Relaxed structures: I4/mcm Mo5Si3(110) on Pn-3m SiC2N4(110)

4 cells of Mo5Si3(110) on 2 of SiC2N4(110), with [001] along [1-10]; the film is strained by −2.5% and −4.0% in the plane and +2.6% along its normal. The learned potential PET-MAD placed the film on the substrate, for up to three pairs of terminations. DFT then relaxed up to 6 Å on each side of the interface, with the rest of the substrate held and the rest of the film rigid, and the same atoms of each slab alone.

The interface (32 C, 80 Mo, 64 N and 64 Si atoms), relaxed in r2SCAN+rVV10:
240
Lattice="0 9.3895 0 -13.2788 0 0 0 0 46.08" pbc="T T F"
N -11.445 4.974 6.818
N -4.805 4.974 6.818
C -11.819 5.056 7.934
C -5.18 5.056 7.934
N -12.145 5.14 9.159
N -5.506 5.14 9.159
N -8.616 1.501 10.041
N -1.976 1.501 10.041
C -8.211 2.673 10.156
C -1.571 2.673 10.156
N -7.727 3.739 10.227
N -1.087 3.739 10.227
N -7.821 6.465 10.179
N -1.181 6.465 10.179
Si -6.686 5.148 10.263
Si -0.047 5.148 10.263
C -8.546 7.362 10.394
C -1.906 7.362 10.394
N -9.402 8.237 10.638
N -2.762 8.237 10.638
Si -9.59 0.442 10.792
Si -2.95 0.442 10.792
N -10.851 1.003 11.693
N -4.212 1.003 11.693
N -12.755 5.235 11.853
N -6.115 5.235 11.853
C -11.583 0.453 12.517
C -4.943 0.453 12.517
C -11.822 4.982 12.579
C -5.182 4.982 12.579
N -12.313 0 13.325
N -5.674 0 13.325
N -10.925 4.695 13.325
N -4.286 4.695 13.325
Si -6.639 0 14.691
Si 0 0 14.691
N -7.605 1.366 14.691
N -0.966 1.366 14.691
C -8.299 2.347 14.691
C -1.66 2.347 14.691
N -8.993 3.329 14.691
N -2.354 3.329 14.691
Si -9.959 4.695 14.691
Si -3.32 4.695 14.691
N -8.993 6.061 14.691
N -2.354 6.061 14.691
C -8.299 7.042 14.691
C -1.66 7.042 14.691
N -7.605 8.024 14.691
N -0.966 8.024 14.691
N -12.313 0 16.057
N -5.674 0 16.057
N -10.925 4.695 16.057
N -4.286 4.695 16.057
C -11.619 0 17.038
C -4.98 0 17.038
C -11.619 4.695 17.038
C -4.98 4.695 17.038
N -10.925 0 18.02
N -4.286 0 18.02
N -12.313 4.695 18.02
N -5.674 4.695 18.02
Si -9.959 0 19.386
Si -3.32 0 19.386
N -8.993 1.366 19.386
N -2.354 1.366 19.386
C -8.299 2.347 19.386
C -1.66 2.347 19.386
N -7.605 3.329 19.386
N -0.966 3.329 19.386
Si -6.639 4.695 19.386
Si 0 4.695 19.386
N -7.605 6.061 19.386
N -0.966 6.061 19.386
C -8.299 7.042 19.386
C -1.66 7.042 19.386
N -8.993 8.024 19.386
N -2.354 8.024 19.386
N -4.357 0.072 20.708
N -10.987 9.343 20.715
N -12.323 4.721 20.782
N -5.687 4.666 20.786
C -5.553 0.043 20.856
C -12.184 9.293 20.853
N -6.755 0.035 21.012
N -0.106 9.229 20.996
C -5.252 4.485 21.898
C -11.879 4.824 21.901
Si -0.954 0.144 22.435
N -1.492 1.734 22.445
N -8.122 7.446 22.386
Si -7.565 9.03 22.451
N -2.256 8.494 22.563
N -8.859 0.671 22.684
C -1.791 2.844 22.796
C -8.412 6.344 22.774
C -9.329 1.736 22.997
N -4.814 4.289 23.017
N -11.434 4.952 23.026
C -2.707 7.453 22.972
N -2.055 3.994 23.074
N -8.669 5.2 23.082
N -9.909 2.748 23.29
N -3.263 6.462 23.364
N -13.118 9.244 23.689
N -6.412 9.225 23.689
Si -9.998 4.375 23.796
Si -3.372 4.818 23.81
C -12.992 0.517 24.696
C -6.323 8.563 24.7
N -12.867 1.151 25.721
N -6.229 7.91 25.719
Si -9.732 4.555 26.175
Si -3.098 4.596 26.181
Si -3.051 2.219 26.328
Si -9.696 6.933 26.328
Si -9.599 9.259 26.33
Si -2.962 9.281 26.327
Si -9.525 2.178 26.398
Si -2.883 6.974 26.404
Mo -11.629 1.061 27.424
Mo -0.952 1.058 27.408
Mo -7.59 8.097 27.406
Mo -4.992 8.093 27.424
Si -6.316 1.13 27.451
Mo -7.64 3.395 27.483
Mo -5.009 3.38 27.52
Si -12.944 3.518 27.475
Si -6.304 5.621 27.475
Mo -1.001 5.749 27.483
Mo -11.648 5.763 27.518
Si -12.955 8.008 27.455
Mo -3.971 1.03 28.431
Mo -10.614 3.382 28.386
Mo -1.998 3.393 28.361
Mo -8.635 5.756 28.356
Mo -3.979 5.767 28.386
Mo -10.612 8.12 28.43
Mo -8.631 1.013 28.479
Mo -1.989 8.138 28.478
Mo -12.943 2.241 29.837
Si -8.562 3.412 29.844
Si -4.032 3.404 29.849
Si -10.67 5.746 29.847
Si -1.923 5.737 29.843
Mo -6.304 6.907 29.833
Si -8.56 8.052 29.849
Mo -12.943 9.271 29.831
Mo -6.304 9.266 29.832
Si -10.691 1.072 29.868
Si -1.919 1.096 29.852
Mo -6.302 2.212 29.855
Mo -12.939 4.577 29.878
Mo -6.3 4.571 29.879
Mo -12.941 6.935 29.858
Si -4.051 8.078 29.867
Mo -8.655 1.056 31.244
Mo -3.953 1.058 31.241
Mo -10.591 3.401 31.227
Mo -2.013 3.403 31.223
Mo -8.652 5.745 31.223
Mo -3.951 5.75 31.226
Mo -10.592 8.091 31.24
Mo -2.015 8.091 31.243
Si -6.305 1.053 32.186
Si -12.944 3.401 32.186
Si -6.305 5.748 32.186
Si -12.944 8.096 32.186
Mo -11.632 1.053 32.309
Mo -0.975 1.053 32.311
Mo -7.615 3.4 32.311
Mo -4.993 3.4 32.309
Mo -11.632 5.747 32.309
Mo -0.975 5.747 32.311
Mo -7.615 8.095 32.311
Mo -4.993 8.095 32.309
Si -9.625 2.228 33.341
Si -2.985 2.228 33.346
Si -9.625 4.576 33.346
Si -2.985 4.575 33.341
Si -9.625 6.923 33.341
Si -2.985 6.923 33.346
Si -9.625 9.271 33.346
Si -2.985 9.27 33.341
Mo -7.615 1.053 34.367
Mo -4.993 1.054 34.368
Mo -11.632 3.401 34.368
Mo -0.976 3.4 34.367
Mo -7.615 5.748 34.367
Mo -4.993 5.748 34.368
Mo -11.632 8.096 34.368
Mo -0.976 8.095 34.367
Si -12.943 1.054 34.469
Si -6.304 3.401 34.469
Si -12.943 5.749 34.469
Si -6.304 8.096 34.469
Mo -10.598 1.054 35.425
Mo -2.01 1.053 35.425
Mo -8.649 3.4 35.425
Mo -3.958 3.401 35.425
Mo -10.598 5.749 35.425
Mo -2.01 5.748 35.425
Mo -8.649 8.095 35.425
Mo -3.958 8.096 35.425
Si -8.562 1.05 36.79
Si -4.045 1.057 36.788
Mo -12.943 2.214 36.813
Mo -6.306 2.24 36.811
Si -10.685 3.405 36.788
Si -1.923 3.397 36.79
Mo -12.946 4.588 36.811
Mo -6.304 4.561 36.813
Si -8.562 5.745 36.79
Si -4.045 5.752 36.788
Mo -12.943 6.908 36.813
Mo -6.306 6.935 36.811
Si -10.685 8.099 36.788
Si -1.923 8.092 36.79
Mo -12.946 9.282 36.811
Mo -6.304 9.256 36.813
Mo -10.603 1.053 38.227
Mo -2.001 1.053 38.227
Mo -8.64 3.4 38.227
Mo -3.963 3.4 38.227
Mo -10.603 5.747 38.227
Mo -2.001 5.748 38.227
Mo -8.64 8.095 38.227
Mo -3.963 8.095 38.227
Mo -7.576 1.05 39.077
Mo -5.025 1.051 39.076
Mo -11.664 3.399 39.076
Mo -0.937 3.398 39.077
Mo -7.576 5.745 39.077
Mo -5.025 5.746 39.076
Mo -11.664 8.094 39.076
Mo -0.937 8.093 39.077
Si -12.94 1.049 39.278
Si -6.3 3.396 39.278
Si -12.94 5.744 39.278
Si -6.3 8.091 39.278

The strained slab of I4/mcm Mo5Si3(110) alone (80 Mo and 48 Si atoms), relaxed in r2SCAN+rVV10:
128
Lattice="0 9.3895 0 -13.2788 0 0 0 0 26.88" pbc="T T F"
Si -9.482 2.246 7.016
Si -2.842 2.245 7.016
Si -9.481 4.593 7.016
Si -2.842 4.593 7.016
Si -9.482 6.94 7.016
Si -2.842 6.94 7.016
Si -9.481 9.288 7.016
Si -2.842 9.288 7.016
Si -6.162 1.072 7.986
Si -12.801 3.419 7.986
Si -6.162 5.767 7.986
Si -12.801 8.114 7.986
Mo -11.499 1.072 8.112
Mo -0.824 1.072 8.112
Mo -7.464 3.419 8.112
Mo -4.86 3.419 8.112
Mo -11.499 5.767 8.112
Mo -0.824 5.767 8.112
Mo -7.464 8.114 8.112
Mo -4.86 8.114 8.112
Mo -8.488 1.072 9.093
Mo -3.836 1.072 9.093
Mo -10.476 3.42 9.093
Mo -1.848 3.42 9.093
Mo -8.488 5.767 9.093
Mo -3.836 5.767 9.093
Mo -10.476 8.114 9.093
Mo -1.848 8.114 9.093
Si -10.556 1.073 10.484
Si -1.768 1.072 10.484
Mo -6.162 2.229 10.466
Mo -12.802 2.263 10.466
Si -8.407 3.419 10.484
Si -3.917 3.42 10.484
Mo -12.802 4.576 10.466
Mo -6.162 4.61 10.466
Si -10.556 5.768 10.484
Si -1.768 5.766 10.484
Mo -6.162 6.924 10.466
Mo -12.802 6.957 10.466
Si -8.407 8.114 10.484
Si -3.917 8.115 10.484
Mo -12.802 9.271 10.466
Mo -6.162 9.305 10.466
Mo -8.52 1.072 11.865
Mo -3.805 1.073 11.864
Mo -10.444 3.42 11.864
Mo -1.881 3.419 11.865
Mo -8.52 5.766 11.865
Mo -3.805 5.768 11.864
Mo -10.444 8.115 11.864
Mo -1.881 8.114 11.865
Si -6.163 1.073 12.814
Si -12.803 3.42 12.814
Si -6.163 5.768 12.814
Si -12.803 8.115 12.814
Mo -11.491 1.072 12.937
Mo -0.834 1.072 12.939
Mo -7.473 3.419 12.939
Mo -4.851 3.419 12.937
Mo -11.491 5.767 12.937
Mo -0.834 5.767 12.939
Mo -7.473 8.114 12.939
Mo -4.851 8.114 12.937
Si -9.483 2.247 13.969
Si -2.844 2.248 13.975
Si -9.483 4.595 13.975
Si -2.844 4.595 13.969
Si -9.483 6.942 13.969
Si -2.844 6.942 13.975
Si -9.483 9.29 13.975
Si -2.844 9.29 13.969
Mo -7.474 1.072 14.995
Mo -4.851 1.073 14.996
Mo -11.49 3.42 14.996
Mo -0.834 3.42 14.995
Mo -7.474 5.767 14.995
Mo -4.851 5.768 14.996
Mo -11.49 8.115 14.996
Mo -0.834 8.114 14.995
Si -12.801 1.073 15.097
Si -6.162 3.421 15.097
Si -12.801 5.768 15.097
Si -6.162 8.116 15.097
Mo -10.456 1.073 16.053
Mo -1.868 1.072 16.053
Mo -8.508 3.42 16.053
Mo -3.817 3.421 16.053
Mo -10.456 5.768 16.053
Mo -1.868 5.767 16.053
Mo -8.508 8.114 16.053
Mo -3.817 8.116 16.053
Si -8.421 1.069 17.418
Si -3.904 1.077 17.416
Mo -12.801 2.233 17.441
Mo -6.165 2.26 17.44
Si -10.543 3.424 17.416
Si -1.781 3.417 17.418
Mo -12.804 4.607 17.44
Mo -6.162 4.58 17.441
Si -8.421 5.764 17.418
Si -3.904 5.771 17.416
Mo -12.801 6.928 17.441
Mo -6.165 6.954 17.44
Si -10.543 8.119 17.416
Si -1.781 8.111 17.418
Mo -12.804 9.302 17.44
Mo -6.162 9.275 17.441
Mo -10.461 1.072 18.856
Mo -1.859 1.072 18.855
Mo -8.499 3.42 18.855
Mo -3.822 3.419 18.856
Mo -10.461 5.767 18.856
Mo -1.859 5.767 18.855
Mo -8.499 8.114 18.855
Mo -3.822 8.114 18.856
Mo -7.434 1.07 19.706
Mo -4.883 1.071 19.704
Mo -11.522 3.418 19.704
Mo -0.795 3.417 19.706
Mo -7.434 5.765 19.706
Mo -4.883 5.765 19.704
Mo -11.522 8.113 19.704
Mo -0.795 8.112 19.706
Si -12.798 1.068 19.906
Si -6.159 3.415 19.906
Si -12.798 5.763 19.906
Si -6.159 8.11 19.906
